Relaxed surfaces of ThS8Ge2Sc8 (Cmcm)

Miller indices refer to the conventional cell with roughly a = 3.8 Å, b = 12.4 Å, c = 31.4 Å. A slab's termination, or an adsorbate's site, needn't be the most stable one. Unless it was free, the lattice is the bulk crystal's, which may come from another functional.

A (130) slab (16 Ge, 64 S, 64 Sc and 8 Th atoms), relaxed in r2SCAN with the first 68 atoms held:
152
Lattice="8.4101 0 0 0 31.3755 0 0 0 28.8442" pbc="T T F"
S 2.404 3.097 11.985
S 2.404 12.591 11.985
Sc 2.44 21.187 12.018
Sc 2.44 25.876 12.018
Sc 8.266 2.377 12.219
Sc 8.266 13.311 12.219
S 8.328 21.906 12.276
S 8.328 25.158 12.276
S 5.766 1.553 12.497
S 5.766 14.135 12.497
Th 5.913 23.532 12.631
S 3.137 23.532 12.657
Sc 3.249 0.748 12.759
Sc 3.249 14.94 12.759
S 0.737 0 13.026
S 0.737 15.688 13.026
Sc 6.635 16.436 13.292
Sc 6.635 30.628 13.292
Th 3.971 7.844 13.421
S 6.747 7.844 13.395
S 4.118 17.24 13.555
S 4.118 29.823 13.555
S 1.556 6.218 13.776
S 1.556 9.47 13.776
Sc 1.618 18.064 13.833
Sc 1.618 28.999 13.833
Sc 7.444 5.499 14.034
Sc 7.444 10.189 14.034
S 7.48 18.784 14.066
S 7.48 28.279 14.066
Ge 4.874 4.844 14.248
Ge 4.874 10.844 14.248
Sc 4.922 19.612 14.292
Sc 4.922 27.452 14.292
Sc 2.404 3.924 14.553
Sc 2.404 11.764 14.553
Ge 2.452 20.531 14.597
Ge 2.452 26.532 14.597
S 8.257 3.097 14.778
S 8.257 12.591 14.778
Sc 8.292 21.187 14.81
Sc 8.292 25.876 14.81
Sc 5.708 2.377 15.011
Sc 5.708 13.311 15.011
S 5.77 21.906 15.068
S 5.77 25.158 15.068
S 3.209 1.553 15.29
S 3.209 14.135 15.29
S 0.579 23.532 15.449
Th 3.355 23.532 15.424
Sc 0.692 0.748 15.552
Sc 0.692 14.94 15.552
S 6.589 0 15.818
S 6.589 15.688 15.818
Sc 4.077 16.436 16.085
Sc 4.077 30.628 16.085
Th 1.414 7.844 16.213
S 4.189 7.844 16.188
S 1.56 17.24 16.347
S 1.56 29.823 16.347
S 7.408 6.218 16.568
S 7.408 9.47 16.568
Sc 7.471 18.064 16.626
Sc 7.471 28.999 16.626
Sc 4.887 5.499 16.827
Sc 4.887 10.189 16.827
S 4.922 18.784 16.859
S 4.922 28.279 16.859
S 3.488 7.844 7.505
Th 0.799 7.844 7.963
S 6.676 6.208 8.155
S 6.676 9.48 8.155
Ge 1.603 4.808 8.465
Ge 1.603 10.88 8.465
Sc 4.132 5.618 8.557
Sc 4.132 10.07 8.557
Sc 7.498 3.996 9.052
Sc 7.498 11.692 9.052
S 4.931 3.08 9.152
S 4.931 12.608 9.152
S 8.298 1.503 9.65
Sc 2.383 2.474 9.556
Sc 2.383 13.214 9.556
S 8.298 14.184 9.65
Sc 5.78 0.818 10.175
Sc 5.78 14.87 10.175
S 3.266 15.736 10.171
S 3.266 31.327 10.171
S 0.909 7.844 10.623
Th 6.513 7.844 10.611
Sc 0.758 16.406 10.7
S 6.652 17.266 10.715
S 6.652 29.797 10.715
Sc 0.758 30.658 10.7
S 4.088 6.229 10.976
S 4.088 9.459 10.976
Sc 1.594 5.482 11.224
Sc 1.594 10.206 11.224
Sc 4.162 18.091 11.201
S 1.584 18.816 11.193
S 1.584 28.247 11.193
Sc 4.162 28.972 11.201
Ge 7.428 4.856 11.471
Ge 7.428 10.832 11.471
Ge 5.014 20.618 11.555
Ge 5.014 26.445 11.555
Sc 7.449 19.602 11.694
Sc 7.449 27.461 11.694
Sc 4.957 3.907 11.753
Sc 4.957 11.781 11.753
Sc 8.287 3.915 17.15
Sc 8.287 11.773 17.15
Sc 2.37 19.595 17.092
Sc 2.37 27.468 17.092
Ge 2.313 4.93 17.289
Ge 2.313 10.758 17.289
Ge 8.308 20.544 17.374
Ge 8.308 26.519 17.374
Sc 3.164 2.404 17.643
Sc 3.164 13.284 17.643
Sc 5.732 21.17 17.62
Sc 5.732 25.893 17.62
S 5.742 3.128 17.651
S 5.742 12.56 17.651
S 3.239 21.917 17.868
S 3.239 25.146 17.868
Sc 6.569 0.718 18.144
S 0.674 1.578 18.13
S 0.674 14.109 18.13
Sc 6.569 14.97 18.144
Th 0.813 23.532 18.233
S 6.417 23.532 18.221
S 4.06 0.048 18.673
S 4.06 15.64 18.673
Sc 1.546 16.506 18.669
Sc 1.546 30.558 18.669
S 7.438 17.191 19.194
S 7.438 29.872 19.194
Sc 4.943 18.161 19.288
Sc 4.943 28.902 19.288
S 2.395 18.767 19.692
S 2.395 28.296 19.692
Sc 8.239 19.684 19.792
Sc 8.239 27.38 19.792
Sc 3.194 21.306 20.288
Sc 3.194 25.758 20.288
Ge 5.723 20.496 20.379
Ge 5.723 26.567 20.379
S 0.65 21.896 20.69
S 0.65 25.168 20.69
Th 6.527 23.532 20.881
S 3.839 23.532 21.339

A (001) slab (8 Ge, 32 S, 32 Sc and 4 Th atoms), relaxed in r2SCAN:
76
Lattice="3.7869 0 0 0 12.4038 0 0 0 46.9955" pbc="T T F"
S 1.893 1.657 7.54
Th 0 3.374 8.38
S 1.893 5.289 9.27
S 0 11.331 9.387
Sc 1.893 0.438 9.932
Sc 0 6.772 10.292
Ge 1.893 8.503 10.82
Ge 0 2.25 10.905
Sc 0 10.184 11.593
Sc 1.893 3.969 11.728
S 1.893 11.888 12.534
S 0 5.669 12.572
Sc 0 1.179 13.322
Sc 1.893 7.412 13.293
S 1.893 2.847 14.088
S 0 9.071 14.083
Sc 0 4.51 14.872
Sc 1.893 10.728 14.887
S 1.893 6.205 15.654
S 0 12.391 15.671
Sc 1.893 1.677 16.39
Sc 0 7.891 16.418
S 0 3.354 17.2
S 1.893 9.558 17.196
Sc 1.893 5.007 18.04
Sc 0 11.191 18.044
S 1.893 0.53 18.744
S 0 6.726 18.749
Sc 0 2.257 19.585
Sc 1.893 8.459 19.566
Ge 1.893 3.876 20.498
Ge 0 10.07 20.505
Sc 0 5.635 21.15
Sc 1.893 11.821 21.151
S 0 1.107 21.873
S 1.893 7.311 21.871
Th 1.893 2.651 23.502
S 0 4.68 23.495
Th 0 8.853 23.494
S 1.893 10.882 23.5
S 0 1.11 25.124
S 1.893 7.309 25.122
Sc 0 5.619 25.845
Sc 1.893 11.837 25.845
Ge 1.893 3.868 26.49
Ge 0 10.078 26.498
Sc 0 2.257 27.43
Sc 1.893 8.459 27.41
S 1.893 0.524 28.247
S 0 6.732 28.251
Sc 1.893 4.989 28.951
Sc 0 11.209 28.956
S 0 3.356 29.799
S 1.893 9.556 29.796
Sc 1.893 1.689 30.578
Sc 0 7.879 30.606
S 0 0.003 31.341
S 1.893 6.189 31.325
Sc 0 4.526 32.109
Sc 1.893 10.712 32.123
S 1.893 2.869 32.912
S 0 9.049 32.908
Sc 0 1.21 33.703
Sc 1.893 7.381 33.674
S 1.893 11.871 34.423
S 0 5.687 34.462
Sc 0 10.171 35.268
Sc 1.893 3.983 35.403
Ge 1.893 8.452 36.091
Ge 0 2.301 36.175
Sc 1.893 0.57 36.703
Sc 0 6.64 37.063
S 1.893 5.129 37.608
S 0 11.491 37.725
Th 1.893 9.576 38.615
S 0 7.858 39.456
